Relaxed surfaces of Ca3Cd7O10H10Cl10 (P3m1)

Miller indices refer to the conventional cell with roughly a = 3.7 Å, c = 50.0 Å. A slab's termination, or an adsorbate's site, needn't be the most stable one. Unless it was free, the lattice is the bulk crystal's, which may come from another functional.

A (10-10) slab (12 Ca, 28 Cd, 40 Cl, 40 H and 40 O atoms), relaxed in r2SCAN+rVV10 with the first 60 atoms held:
160
Lattice="3.7117 0 0 0 49.6925 0 0 0 27.8777" pbc="T T F"
Ca 0 0.05 11.796
Cl 0 3.306 11.796
Cd 0 9.936 11.796
Cl 0 13.181 11.796
Cd 0 19.919 11.796
Cl 0 23.162 11.796
Cd 0 29.793 11.796
Cl 0 33.038 11.796
Cd 0 39.775 11.796
Cl 0 43.016 11.796
Cd 1.856 5 12.867
Cl 1.856 8.241 12.867
Ca 1.856 14.968 12.867
Cl 1.856 18.226 12.867
Cd 1.856 24.856 12.867
Cl 1.856 28.099 12.867
Ca 1.856 34.825 12.867
Cl 1.856 38.082 12.867
Cd 1.856 44.711 12.867
Cl 1.856 47.955 12.867
O 0 0.822 13.939
H 0 1.785 13.939
O 0 5.732 13.939
H 0 6.696 13.939
O 0 10.668 13.939
H 0 11.633 13.939
O 0 15.741 13.939
H 0 16.703 13.939
O 0 20.651 13.939
H 0 21.616 13.939
O 0 25.589 13.939
H 0 26.553 13.939
O 0 30.526 13.939
H 0 31.49 13.939
O 0 35.598 13.939
H 0 36.56 13.939
O 0 40.507 13.939
H 0 41.472 13.939
O 0 45.443 13.939
H 0 46.408 13.939
Ca 1.856 0.05 15.01
Cl 1.856 3.306 15.01
Cd 1.856 9.936 15.01
Cl 1.856 13.181 15.01
Cd 1.856 19.919 15.01
Cl 1.856 23.162 15.01
Cd 1.856 29.793 15.01
Cl 1.856 33.038 15.01
Cd 1.856 39.775 15.01
Cl 1.856 43.016 15.01
Cd 0 5 16.082
Cl 0 8.241 16.082
Ca 0 14.968 16.082
Cl 0 18.226 16.082
Cd 0 24.856 16.082
Cl 0 28.099 16.082
Ca 0 34.825 16.082
Cl 0 38.082 16.082
Cd 0 44.711 16.082
Cl 0 47.955 16.082
H 0 1.822 7.26
H 0 11.629 7.505
H 0 21.728 7.545
H 0 31.474 7.502
H 0 41.579 7.546
O 0 0.938 7.638
O 0 10.696 7.749
O 0 30.54 7.743
O 0 20.796 7.793
O 0 40.647 7.794
Cl 1.856 3.991 8.296
Cl 1.856 13.58 8.261
Cl 1.856 23.803 8.315
Cl 1.856 33.424 8.263
Cl 1.856 43.666 8.299
Ca 1.856 0.135 8.476
Cd 1.856 10.083 8.619
Cd 1.856 20.128 8.625
Cd 1.856 29.929 8.614
Cd 1.856 39.97 8.623
Cl 0 8.199 9.536
Cl 0 18.205 9.46
Cl 0 28.039 9.527
Cl 0 38.056 9.453
Cl 0 47.881 9.462
Ca 0 15 9.596
Ca 0 34.847 9.597
Cd 0 5.102 9.697
Cd 0 24.956 9.707
Cd 0 44.795 9.71
O 1.856 0.807 10.689
H 1.856 1.774 10.696
O 1.856 15.757 10.719
H 1.856 16.724 10.738
O 1.856 35.61 10.715
H 1.856 36.577 10.735
O 1.856 5.816 10.804
H 1.856 6.784 10.835
O 1.856 10.702 10.811
H 1.856 11.67 10.849
O 1.856 20.691 10.819
O 1.856 25.67 10.798
H 1.856 26.638 10.83
O 1.856 30.552 10.803
H 1.856 31.52 10.838
O 1.856 40.544 10.814
O 1.856 45.521 10.794
H 1.856 46.489 10.82
H 1.856 21.658 10.888
H 1.856 41.51 10.881
H 1.856 6.736 16.995
H 1.856 21.709 17.042
O 1.856 25.64 17.05
H 1.856 26.607 16.983
H 1.856 41.56 17.043
H 1.856 46.445 17.029
H 1.856 1.804 17.139
O 1.856 5.769 17.063
O 1.856 10.746 17.084
H 1.856 11.714 17.058
O 1.856 20.741 17.08
O 1.856 30.605 17.081
H 1.856 31.573 17.057
O 1.856 40.591 17.073
O 1.856 45.477 17.067
O 1.856 0.838 17.16
O 1.856 15.726 17.19
H 1.856 16.694 17.184
O 1.856 35.585 17.187
H 1.856 36.552 17.178
Cd 0 10.017 18.167
Cd 0 20.007 18.175
Cd 0 29.878 18.169
Cd 0 39.877 18.18
Ca 0 0.077 18.281
Cl 0 42.975 18.341
Cl 0 3.283 18.423
Cl 0 13.108 18.415
Cl 0 23.162 18.37
Cl 0 32.97 18.412
Cd 1.856 25.047 19.237
Cd 1.856 5.195 19.254
Cd 1.856 44.857 19.259
Ca 1.856 15.049 19.402
Ca 1.856 34.912 19.4
Cl 1.856 8.892 19.58
Cl 1.856 18.906 19.582
Cl 1.856 28.768 19.588
Cl 1.856 38.77 19.585
Cl 1.856 48.356 19.622
O 0 5.874 20.083
O 0 25.729 20.068
O 0 45.471 20.129
O 0 15.853 20.24
O 0 35.717 20.237
H 0 6.805 20.332
H 0 26.657 20.325
H 0 46.404 20.374
H 0 16.735 20.623
H 0 36.6 20.617

A (10-10) slab (12 Ca, 28 Cd, 40 Cl, 40 H and 40 O atoms), relaxed in r2SCAN+rVV10 with the first 80 atoms held:
160
Lattice="3.7117 0 0 0 49.6925 0 0 0 28.9491" pbc="T T F"
Cd 1.856 5 11.796
Cl 1.856 8.241 11.796
Ca 1.856 14.968 11.796
Cl 1.856 18.226 11.796
Cd 1.856 24.856 11.796
Cl 1.856 28.099 11.796
Ca 1.856 34.825 11.796
Cl 1.856 38.082 11.796
Cd 1.856 44.711 11.796
Cl 1.856 47.955 11.796
O 0 0.822 12.867
H 0 1.785 12.867
O 0 5.732 12.867
H 0 6.696 12.867
O 0 10.668 12.867
H 0 11.633 12.867
O 0 15.741 12.867
H 0 16.703 12.867
O 0 20.651 12.867
H 0 21.616 12.867
O 0 25.589 12.867
H 0 26.553 12.867
O 0 30.526 12.867
H 0 31.49 12.867
O 0 35.598 12.867
H 0 36.56 12.867
O 0 40.507 12.867
H 0 41.472 12.867
O 0 45.443 12.867
H 0 46.408 12.867
Ca 1.856 0.05 13.939
Cl 1.856 3.306 13.939
Cd 1.856 9.936 13.939
Cl 1.856 13.181 13.939
Cd 1.856 19.919 13.939
Cl 1.856 23.162 13.939
Cd 1.856 29.793 13.939
Cl 1.856 33.038 13.939
Cd 1.856 39.775 13.939
Cl 1.856 43.016 13.939
Cd 0 5 15.01
Cl 0 8.241 15.01
Ca 0 14.968 15.01
Cl 0 18.226 15.01
Cd 0 24.856 15.01
Cl 0 28.099 15.01
Ca 0 34.825 15.01
Cl 0 38.082 15.01
Cd 0 44.711 15.01
Cl 0 47.955 15.01
O 1.856 0.822 16.082
H 1.856 1.785 16.082
O 1.856 5.732 16.082
H 1.856 6.696 16.082
O 1.856 10.668 16.082
H 1.856 11.633 16.082
O 1.856 15.741 16.082
H 1.856 16.703 16.082
O 1.856 20.651 16.082
H 1.856 21.616 16.082
O 1.856 25.589 16.082
H 1.856 26.553 16.082
O 1.856 30.526 16.082
H 1.856 31.49 16.082
O 1.856 35.598 16.082
H 1.856 36.56 16.082
O 1.856 40.507 16.082
H 1.856 41.472 16.082
O 1.856 45.443 16.082
H 1.856 46.408 16.082
Ca 0 0.05 17.153
Cl 0 3.306 17.153
Cd 0 9.936 17.153
Cl 0 13.181 17.153
Cd 0 19.919 17.153
Cl 0 23.162 17.153
Cd 0 29.793 17.153
Cl 0 33.038 17.153
Cd 0 39.775 17.153
Cl 0 43.016 17.153
Cl 1.856 3.874 7.212
Cl 1.856 13.298 7.242
Cl 1.856 23.721 7.243
Cl 1.856 33.161 7.236
Cl 1.856 43.597 7.221
Ca 0 14.643 8.537
Ca 0 34.502 8.536
Cd 0 4.8 8.664
Cd 0 24.688 8.673
Cd 0 44.533 8.668
H 1.856 1.161 8.769
H 1.856 11.101 9.004
H 1.856 30.956 9.002
H 1.856 21.126 9.061
H 1.856 40.979 9.063
O 1.856 0.519 9.486
O 1.856 15.705 9.532
O 1.856 35.563 9.531
O 1.856 10.365 9.629
O 1.856 20.344 9.626
O 1.856 30.22 9.627
O 1.856 40.197 9.628
O 1.856 5.785 9.68
H 1.856 16.662 9.664
O 1.856 25.663 9.682
H 1.856 36.52 9.665
O 1.856 45.514 9.679
H 1.856 6.746 9.8
H 1.856 26.622 9.82
H 1.856 46.471 9.826
Ca 0 0.192 10.625
Cl 0 3.244 10.744
Cd 0 10.09 10.69
Cd 0 20.064 10.702
Cl 0 23.109 10.741
Cd 0 29.95 10.691
Cd 0 39.912 10.706
Cl 0 42.964 10.734
Cl 0 13.146 10.757
Cl 0 33.003 10.754
Cd 1.856 5.135 18.244
Cl 1.856 8.189 18.215
Cl 1.856 18.165 18.209
Cd 1.856 24.991 18.246
Cl 1.856 28.049 18.211
Cl 1.856 38.02 18.205
Cl 1.856 47.92 18.194
Ca 1.856 15.107 18.323
Ca 1.856 34.966 18.324
Cd 1.856 44.863 18.259
H 0 11.697 19.122
H 0 21.667 19.149
H 0 31.553 19.126
H 0 41.523 19.149
H 0 1.745 19.285
O 0 5.422 19.321
O 0 10.739 19.269
O 0 20.706 19.269
O 0 25.283 19.315
O 0 30.595 19.269
O 0 40.561 19.269
O 0 45.139 19.32
O 0 0.788 19.417
O 0 15.437 19.463
O 0 35.295 19.463
H 0 6.204 19.885
H 0 26.054 19.893
H 0 45.874 19.946
H 0 16.076 20.182
H 0 35.936 20.181
Cd 1.856 9.758 20.281
Cd 1.856 19.72 20.287
Cd 1.856 29.612 20.282
Cd 1.856 39.577 20.286
Ca 1.856 49.418 20.413
Cl 0 8.824 21.729
Cl 0 18.81 21.748
Cl 0 28.681 21.729
Cl 0 38.654 21.739
Cl 0 48.078 21.712

A (10-10) slab (18 Ca, 42 Cd, 60 Cl, 60 H and 60 O atoms), relaxed in r2SCAN+rVV10 with the first 60 atoms held:
240
Lattice="3.7117 0 0 0 49.6925 0 0 0 34.3065" pbc="T T F"
Ca 1.856 0.05 15.01
Cl 1.856 3.306 15.01
Cd 1.856 9.936 15.01
Cl 1.856 13.181 15.01
Cd 1.856 19.919 15.01
Cl 1.856 23.162 15.01
Cd 1.856 29.793 15.01
Cl 1.856 33.038 15.01
Cd 1.856 39.775 15.01
Cl 1.856 43.016 15.01
Cd 0 5 16.082
Cl 0 8.241 16.082
Ca 0 14.968 16.082
Cl 0 18.226 16.082
Cd 0 24.856 16.082
Cl 0 28.099 16.082
Ca 0 34.825 16.082
Cl 0 38.082 16.082
Cd 0 44.711 16.082
Cl 0 47.955 16.082
O 1.856 0.822 17.153
H 1.856 1.785 17.153
O 1.856 5.732 17.153
H 1.856 6.696 17.153
O 1.856 10.668 17.153
H 1.856 11.633 17.153
O 1.856 15.741 17.153
H 1.856 16.703 17.153
O 1.856 20.651 17.153
H 1.856 21.616 17.153
O 1.856 25.589 17.153
H 1.856 26.553 17.153
O 1.856 30.526 17.153
H 1.856 31.49 17.153
O 1.856 35.598 17.153
H 1.856 36.56 17.153
O 1.856 40.507 17.153
H 1.856 41.472 17.153
O 1.856 45.443 17.153
H 1.856 46.408 17.153
Ca 0 0.05 18.225
Cl 0 3.306 18.225
Cd 0 9.936 18.225
Cl 0 13.181 18.225
Cd 0 19.919 18.225
Cl 0 23.162 18.225
Cd 0 29.793 18.225
Cl 0 33.038 18.225
Cd 0 39.775 18.225
Cl 0 43.016 18.225
Cd 1.856 5 19.296
Cl 1.856 8.241 19.296
Ca 1.856 14.968 19.296
Cl 1.856 18.226 19.296
Cd 1.856 24.856 19.296
Cl 1.856 28.099 19.296
Ca 1.856 34.825 19.296
Cl 1.856 38.082 19.296
Cd 1.856 44.711 19.296
Cl 1.856 47.955 19.296
H 0 1.781 7.121
O 0 0.896 7.498
H 0 31.577 7.549
H 0 11.701 7.559
H 0 21.892 7.612
H 0 41.779 7.637
O 0 10.77 7.814
O 0 30.646 7.802
O 0 20.958 7.852
O 0 40.841 7.863
Cl 1.856 13.706 8.108
Cl 1.856 33.577 8.107
Ca 1.856 0.075 8.325
Cl 1.856 4.036 8.278
Cl 1.856 23.945 8.276
Cl 1.856 43.851 8.27
Cd 1.856 10.148 8.662
Cd 1.856 20.281 8.664
Cd 1.856 30.027 8.652
Cd 1.856 40.155 8.669
Cl 0 18.296 9.42
Cl 0 38.165 9.414
Cl 0 47.859 9.361
Cl 0 8.208 9.536
Ca 0 15.08 9.491
Cl 0 28.085 9.526
Ca 0 34.952 9.49
Cd 0 5.118 9.7
Cd 0 25.03 9.719
Cd 0 44.935 9.719
O 1.856 0.826 10.505
H 1.856 1.792 10.464
O 1.856 15.816 10.643
O 1.856 35.682 10.643
H 1.856 16.782 10.67
H 1.856 36.648 10.676
O 1.856 5.803 10.837
O 1.856 25.704 10.843
H 1.856 6.77 10.887
O 1.856 10.675 10.873
O 1.856 20.682 10.888
H 1.856 26.671 10.892
O 1.856 30.55 10.863
H 1.856 31.515 10.948
O 1.856 40.547 10.894
O 1.856 45.575 10.866
H 1.856 11.64 10.959
H 1.856 21.642 11.029
H 1.856 41.505 11.038
H 1.856 46.539 10.955
Cl 0 13.259 11.619
Cl 0 33.124 11.613
Ca 0 0.13 11.654
Cl 0 3.266 11.731
Cl 0 23.19 11.748
Cl 0 43.054 11.74
Cd 0 9.831 11.799
Cd 0 19.814 11.788
Cd 0 29.716 11.797
Cd 0 39.676 11.79
Ca 1.856 14.989 12.792
Ca 1.856 34.85 12.793
Cl 1.856 48.041 12.78
Cd 1.856 4.948 12.888
Cl 1.856 8.196 12.909
Cl 1.856 18.159 12.852
Cd 1.856 24.854 12.905
Cl 1.856 28.075 12.902
Cl 1.856 38.019 12.851
Cd 1.856 44.703 12.91
O 0 0.81 13.88
H 0 1.777 13.891
O 0 5.704 13.949
H 0 6.672 13.929
O 0 10.658 13.932
H 0 11.626 13.921
O 0 15.718 13.919
H 0 16.684 13.93
O 0 20.621 13.931
H 0 21.59 13.9
O 0 30.523 13.933
H 0 31.492 13.933
O 0 35.578 13.919
H 0 36.544 13.934
O 0 40.48 13.932
H 0 41.449 13.9
O 0 25.594 13.964
H 0 26.563 13.967
O 0 45.468 13.962
H 0 46.437 13.957
O 0 10.693 20.344
H 0 11.662 20.349
O 0 30.55 20.344
O 0 0.8 20.388
H 0 1.766 20.375
O 0 5.704 20.375
H 0 6.673 20.407
O 0 15.73 20.428
H 0 16.696 20.412
O 0 20.628 20.358
H 0 21.597 20.373
O 0 25.577 20.361
H 0 26.545 20.391
H 0 31.519 20.351
O 0 35.582 20.428
H 0 36.549 20.423
O 0 40.479 20.357
H 0 41.448 20.378
O 0 45.433 20.374
H 0 46.402 20.385
Cd 1.856 9.928 21.396
Cd 1.856 19.879 21.42
Cl 1.856 23.115 21.405
Cd 1.856 29.788 21.401
Cd 1.856 39.723 21.419
Cl 1.856 42.97 21.396
Ca 1.856 0.071 21.515
Cl 1.856 3.241 21.454
Cl 1.856 13.267 21.525
Cl 1.856 33.113 21.52
Cd 0 4.897 22.516
Cd 0 24.766 22.494
Cd 0 44.605 22.507
Cl 0 8.28 22.567
Cl 0 18.195 22.575
Cl 0 28.131 22.557
Cl 0 38.042 22.575
Ca 0 15.045 22.65
Ca 0 34.888 22.651
Cl 0 48.037 22.691
H 1.856 6.73 23.264
H 1.856 26.579 23.296
H 1.856 46.416 23.342
O 1.856 5.771 23.409
O 1.856 10.8 23.44
H 1.856 11.765 23.352
H 1.856 21.7 23.428
O 1.856 25.616 23.405
H 1.856 31.61 23.377
H 1.856 41.545 23.422
O 1.856 45.451 23.431
O 1.856 20.733 23.481
O 1.856 30.645 23.452
O 1.856 40.578 23.471
H 1.856 1.869 23.635
O 1.856 0.903 23.665
O 1.856 15.748 23.797
H 1.856 16.714 23.836
O 1.856 35.596 23.793
H 1.856 36.563 23.827
Cd 0 10.157 24.586
Cd 0 20.029 24.606
Cd 0 29.981 24.59
Cd 0 39.889 24.606
Ca 0 0.166 24.816
Cl 0 23.177 24.792
Cl 0 42.988 24.77
Cl 0 3.392 24.89
Cl 0 13.089 24.942
Cl 0 32.942 24.94
Cd 1.856 5.379 25.634
Cd 1.856 25.116 25.612
Cd 1.856 44.926 25.641
Cl 1.856 9.082 26.04
Ca 1.856 14.996 25.978
Cl 1.856 18.956 26.033
Cl 1.856 28.891 26.03
Ca 1.856 34.849 25.975
Cl 1.856 38.815 26.032
Cl 1.856 48.494 26.206
O 0 6.068 26.439
O 0 25.808 26.423
O 0 45.552 26.488
H 0 7.005 26.667
H 0 26.743 26.658
H 0 46.483 26.743
O 0 15.818 26.805
O 0 35.673 26.801
H 0 16.701 27.184
H 0 36.558 27.177
